Relaxed structures: Pnma SrSnO3(001) on F-43m BeTe(110)

1 cell of SrSnO3(001) on 2 of BeTe(110), with [100] along [001]; the film is strained by −1.2% and −1.3% in the plane and +1.0% along its normal. The learned potential PET-MAD placed the film on the substrate, for up to three pairs of terminations. DFT then relaxed up to 6 Å on each side of the interface, with the rest of the substrate held and the rest of the film rigid, and the same atoms of each slab alone.

The interface (20 Be, 42 O, 14 Sn, 14 Sr and 20 Te atoms), relaxed in r2SCAN+rVV10:
110
Lattice="0 5.6448 0 -7.983 0 0 0 0 53.76" pbc="T T F"
Te -7.978 1.301 7.395
Te -3.986 1.301 7.395
Be -5.982 2.413 8.036
Be -1.99 2.413 8.036
Be -7.981 0.013 9.476
Be -3.989 0.013 9.476
Te -5.985 4.237 9.559
Te -1.993 4.237 9.559
Te -7.981 1.399 11.523
Te -3.989 1.399 11.523
Be -5.985 2.812 11.549
Be -1.994 2.812 11.549
Be -3.991 0 13.52
Be 0 0 13.52
Te -5.987 4.234 13.52
Te -1.996 4.234 13.52
Te -3.991 1.411 15.515
Te 0 1.411 15.515
Be -5.987 2.822 15.515
Be -1.996 2.822 15.515
Be -3.991 0 17.511
Be 0 0 17.511
Te -5.987 4.234 17.511
Te -1.996 4.234 17.511
Te -3.991 1.411 19.507
Te 0 1.411 19.507
Be -5.987 2.822 19.507
Be -1.996 2.822 19.507
Te -5.99 4.237 21.493
Te -1.993 4.243 21.49
Be -3.997 5.632 21.493
Be 0 5.637 21.499
Te -3.953 1.427 23.449
Te -7.942 1.413 23.476
Be -5.93 2.836 23.48
Be -1.933 2.816 23.452
Be -4.675 0.475 25.54
Be -0.775 0.459 25.547
Te -5.938 4.143 25.497
Te -1.966 4.085 25.485
O -0.955 1.021 26.895
O -4.774 1.052 26.89
Sn -4.997 2.778 27.966
Sn -1.006 2.771 27.964
O -7 2.651 28.134
Sr -2.945 0.019 28.233
Sr -6.952 0.129 28.243
O -3.008 2.803 28.36
O -5.132 4.395 29.245
O -0.828 4.4 29.236
O -5.113 1.548 29.68
O -0.928 1.551 29.682
O -2.996 5.551 30.658
Sr -6.999 2.861 30.827
Sr -3.006 2.678 30.909
Sn -4.976 5.588 30.94
Sn -1.015 5.588 30.94
O -6.988 5.561 31.192
O -4.767 3.991 32.189
O -1.229 3.989 32.187
O -4.703 1.169 32.54
O -1.291 1.172 32.536
O -6.988 2.686 33.401
Sr -6.989 0.066 33.826
Sn -4.992 2.757 33.807
Sn -1.001 2.756 33.808
Sr -2.995 5.447 33.788
O -2.997 2.824 34.211
O -5.285 4.344 35.074
O -0.712 4.34 35.077
O -5.28 1.522 35.428
O -0.714 1.517 35.425
O -2.997 5.639 36.29
Sr -2.993 2.625 36.714
Sr -6.989 2.888 36.677
Sn -4.992 5.579 36.697
Sn -1.001 5.579 36.696
O -6.988 5.515 37.1
O -4.703 3.989 37.961
O -1.286 3.993 37.964
O -4.703 1.169 38.317
O -1.291 1.172 38.314
O -6.988 2.686 39.178
Sr -6.989 0.066 39.603
Sn -4.992 2.757 39.584
Sn -1.001 2.756 39.585
Sr -2.995 5.447 39.566
O -2.997 2.824 39.989
O -5.285 4.344 40.851
O -0.712 4.34 40.854
O -5.28 1.522 41.206
O -0.714 1.517 41.202
O -2.997 0.031 42.067
Sr -2.996 2.577 42.416
Sr -6.989 2.867 42.457
Sn -4.99 5.577 42.488
Sn -1.003 5.577 42.488
O -6.988 5.481 42.909
O -4.741 3.861 43.552
O -1.257 3.865 43.555
O -4.741 1.108 44.196
O -1.25 1.11 44.193
O -6.986 2.457 45.187
Sn -4.93 2.856 45.281
Sn -1.057 2.857 45.281
Sr -6.984 5.576 45.432
Sr -2.993 5.557 45.696
O -2.994 2.428 45.867
O -5.066 4.46 46.378
O -0.92 4.461 46.379

The strained slab of Pnma SrSnO3(001) alone (42 O, 14 Sn and 14 Sr atoms), relaxed in r2SCAN+rVV10:
70
Lattice="0 5.6448 0 -7.983 0 0 0 0 33.6" pbc="T T F"
O -4.894 1.035 7.118
O -1.071 1.035 7.117
O -6.974 3.021 7.645
Sr -6.974 5.574 7.763
Sr -2.982 5.55 8.054
Sn -5.034 2.628 8.22
Sn -0.93 2.628 8.219
O -2.982 3.013 8.323
O -5.233 4.378 9.295
O -0.731 4.378 9.295
O -5.223 1.625 9.946
O -0.74 1.625 9.944
O -2.982 0.001 10.583
Sr -2.982 2.618 11.041
Sn -4.98 5.553 11.002
Sn -0.984 5.554 11.001
Sr -6.974 2.909 11.076
O -6.974 5.452 11.427
O -4.69 3.972 12.286
O -1.275 3.974 12.288
O -4.689 1.131 12.647
O -1.277 1.135 12.644
O -6.974 2.648 13.508
Sr -6.976 0.028 13.933
Sn -4.979 2.719 13.914
Sn -0.987 2.718 13.915
Sr -2.981 5.41 13.896
O -2.983 2.786 14.319
O -5.271 4.307 15.181
O -0.699 4.302 15.185
O -5.266 1.484 15.536
O -0.7 1.479 15.533
O -2.983 5.601 16.397
Sr -2.979 2.588 16.822
Sr -6.976 2.85 16.784
Sn -4.978 5.542 16.804
Sn -0.987 5.541 16.803
O -6.974 5.477 17.208
O -4.69 3.952 18.069
O -1.273 3.955 18.072
O -4.689 1.131 18.425
O -1.277 1.135 18.421
O -6.974 2.648 19.286
Sr -6.976 0.028 19.71
Sn -4.979 2.719 19.692
Sn -0.987 2.718 19.692
Sr -2.981 5.41 19.673
O -2.983 2.786 20.096
O -5.271 4.307 20.959
O -0.699 4.302 20.962
O -5.266 1.484 21.313
O -0.7 1.479 21.31
O -2.983 5.638 22.174
Sr -2.983 2.539 22.524
Sr -6.975 2.829 22.564
Sn -4.976 5.54 22.596
Sn -0.989 5.539 22.596
O -6.974 5.443 23.016
O -4.727 3.824 23.66
O -1.243 3.827 23.663
O -4.727 1.07 24.303
O -1.236 1.072 24.301
O -6.972 2.419 25.294
Sn -4.917 2.818 25.388
Sn -1.043 2.819 25.389
Sr -6.971 5.538 25.539
Sr -2.98 5.519 25.803
O -2.981 2.39 25.975
O -5.052 4.423 26.486
O -0.906 4.423 26.486

The interface (20 Be, 42 O, 14 Sn, 14 Sr and 20 Te atoms), relaxed in r2SCAN+rVV10:
110
Lattice="0 5.6448 0 -7.983 0 0 0 0 53.76" pbc="T T F"
Te -7.978 1.301 7.039
Te -3.986 1.301 7.039
Be -5.982 2.413 7.68
Be -1.99 2.413 7.68
Be -7.981 0.013 9.12
Be -3.989 0.013 9.12
Te -5.985 4.237 9.203
Te -1.993 4.237 9.203
Te -7.981 1.399 11.167
Te -3.989 1.399 11.167
Be -5.985 2.812 11.193
Be -1.994 2.812 11.193
Be -3.991 0 13.164
Be 0 0 13.164
Te -5.987 4.234 13.164
Te -1.996 4.234 13.164
Te -3.991 1.411 15.159
Te 0 1.411 15.159
Be -5.987 2.822 15.159
Be -1.996 2.822 15.159
Be -3.991 0 17.155
Be 0 0 17.155
Te -5.987 4.234 17.155
Te -1.996 4.234 17.155
Te -3.991 1.411 19.151
Te 0 1.411 19.151
Be -5.987 2.822 19.151
Be -1.996 2.822 19.151
Te -5.994 4.232 21.14
Te -2 4.241 21.122
Be -0.001 5.643 21.13
Be -4.002 0.004 21.169
Te -0.008 1.419 23.144
Be -5.96 2.831 23.139
Be -2.05 2.818 23.089
Te -4.003 1.414 23.174
Be -0.011 5.21 24.653
Te -2.08 4.151 25.093
Te -5.905 4.213 25.158
Be -3.985 0.145 25.324
O -3.97 0.735 26.765
O -7.805 2.973 27.409
Sr -1.882 1.959 27.966
Sr -5.824 1.948 28.149
O -1.817 5.049 28.05
Sn -3.821 4.95 28.206
Sn -7.862 4.656 28.376
O -5.835 4.916 28.531
O 0 0.829 29.404
O -3.59 3.338 29.431
O -3.646 0.595 29.706
O -0.082 3.776 30.142
O -5.833 2.16 30.688
Sn -7.835 2.037 31.1
Sn -3.863 2.032 31.097
Sr -5.866 4.78 31.133
Sr -1.912 4.983 31.107
O -1.871 1.986 31.476
O -7.564 0.472 32.373
O -4.158 0.492 32.429
O -7.541 3.28 32.727
O -4.13 3.283 32.723
O -1.844 4.797 33.588
Sr -5.833 1.913 33.975
Sr -1.845 2.177 34.013
Sn -7.831 4.868 33.994
Sn -3.84 4.867 33.995
O -5.836 4.935 34.398
O -3.551 0.806 35.264
O -0.14 0.81 35.261
O -3.552 3.628 35.612
O -0.136 3.632 35.615
O -5.836 2.104 36.477
Sn -7.831 2.045 36.883
Sn -3.84 2.045 36.883
Sr -5.832 4.736 36.901
Sr -1.845 4.998 36.864
O -1.843 1.981 37.287
O -7.542 0.455 38.148
O -4.125 0.458 38.151
O -7.541 3.28 38.504
O -4.13 3.283 38.501
O -1.844 4.797 39.365
Sr -5.833 1.913 39.753
Sr -1.845 2.177 39.79
Sn -7.831 4.868 39.771
Sn -3.84 4.867 39.772
O -5.836 4.935 40.175
O -3.551 0.806 41.041
O -0.14 0.81 41.038
O -3.552 3.628 41.389
O -0.136 3.632 41.393
O -5.846 2 42.227
Sr -5.798 4.812 42.624
Sr -1.838 4.988 42.649
Sn -3.849 2.034 42.666
Sn -7.822 2.067 42.678
O -1.845 2.052 43.086
O -7.632 0.353 43.729
O -4.34 3.41 44.009
O -4.018 0.586 44.2
O -7.551 3.239 44.472
O -1.838 4.768 45.262
Sn -3.866 4.593 45.52
Sn -7.765 5.03 45.477
Sr -1.824 2.029 45.602
Sr -5.773 1.967 45.84
O -5.782 5.005 46.005
O -7.955 0.951 46.621
O -3.714 3.038 46.715

The strained slab of Pnma SrSnO3(001) alone (42 O, 14 Sn and 14 Sr atoms), relaxed in r2SCAN+rVV10:
70
Lattice="0 5.6448 0 -7.983 0 0 0 0 33.6" pbc="T T F"
O -3.97 1.055 6.997
O -7.738 3.134 7.053
O -1.907 4.753 7.696
Sr -1.914 2.117 7.852
Sr -5.871 2.069 8.076
Sn -7.908 4.706 8.182
Sn -3.83 5.128 8.154
O -5.858 4.946 8.389
O -0.136 0.845 9.211
O -3.686 3.454 9.434
O -3.437 0.598 9.736
O -0.053 3.732 9.925
O -5.856 2.043 10.602
Sn -7.858 2.033 10.991
Sn -3.858 2.053 11.013
Sr -5.845 4.773 11.013
Sr -1.872 4.908 11.049
O -1.86 2.11 11.421
O -7.611 0.444 12.235
O -4.174 0.517 12.362
O -7.561 3.288 12.631
O -4.149 3.292 12.628
O -1.863 4.806 13.492
Sr -5.852 1.922 13.88
Sr -1.864 2.185 13.917
Sn -7.85 4.877 13.898
Sn -3.859 4.876 13.899
O -5.855 4.944 14.303
O -3.57 0.815 15.169
O -0.159 0.819 15.165
O -3.571 3.637 15.517
O -0.155 3.641 15.52
O -5.855 2.113 16.381
Sn -7.85 2.054 16.788
Sn -3.859 2.053 16.787
Sr -5.851 4.745 16.806
Sr -1.864 5.007 16.768
O -1.862 1.989 17.192
O -7.561 0.464 18.053
O -4.144 0.467 18.056
O -7.561 3.288 18.409
O -4.149 3.292 18.405
O -1.863 4.806 19.27
Sr -5.852 1.922 19.657
Sr -1.864 2.185 19.695
Sn -7.85 4.877 19.676
Sn -3.859 4.876 19.676
O -5.855 4.944 20.08
O -3.57 0.815 20.946
O -0.159 0.819 20.943
O -3.571 3.637 21.294
O -0.155 3.641 21.297
O -5.865 2.009 22.131
Sr -5.817 4.821 22.529
Sn -3.868 2.042 22.571
Sn -7.841 2.076 22.582
Sr -1.857 4.997 22.553
O -1.864 2.061 22.991
O -7.651 0.362 23.633
O -4.359 3.418 23.914
O -4.037 0.595 24.105
O -7.57 3.248 24.376
O -1.857 4.777 25.166
Sn -3.885 4.601 25.425
Sn -7.784 5.038 25.382
Sr -1.844 2.038 25.506
Sr -5.792 1.976 25.745
O -5.801 5.013 25.91
O -7.974 0.96 26.526
O -3.733 3.046 26.62
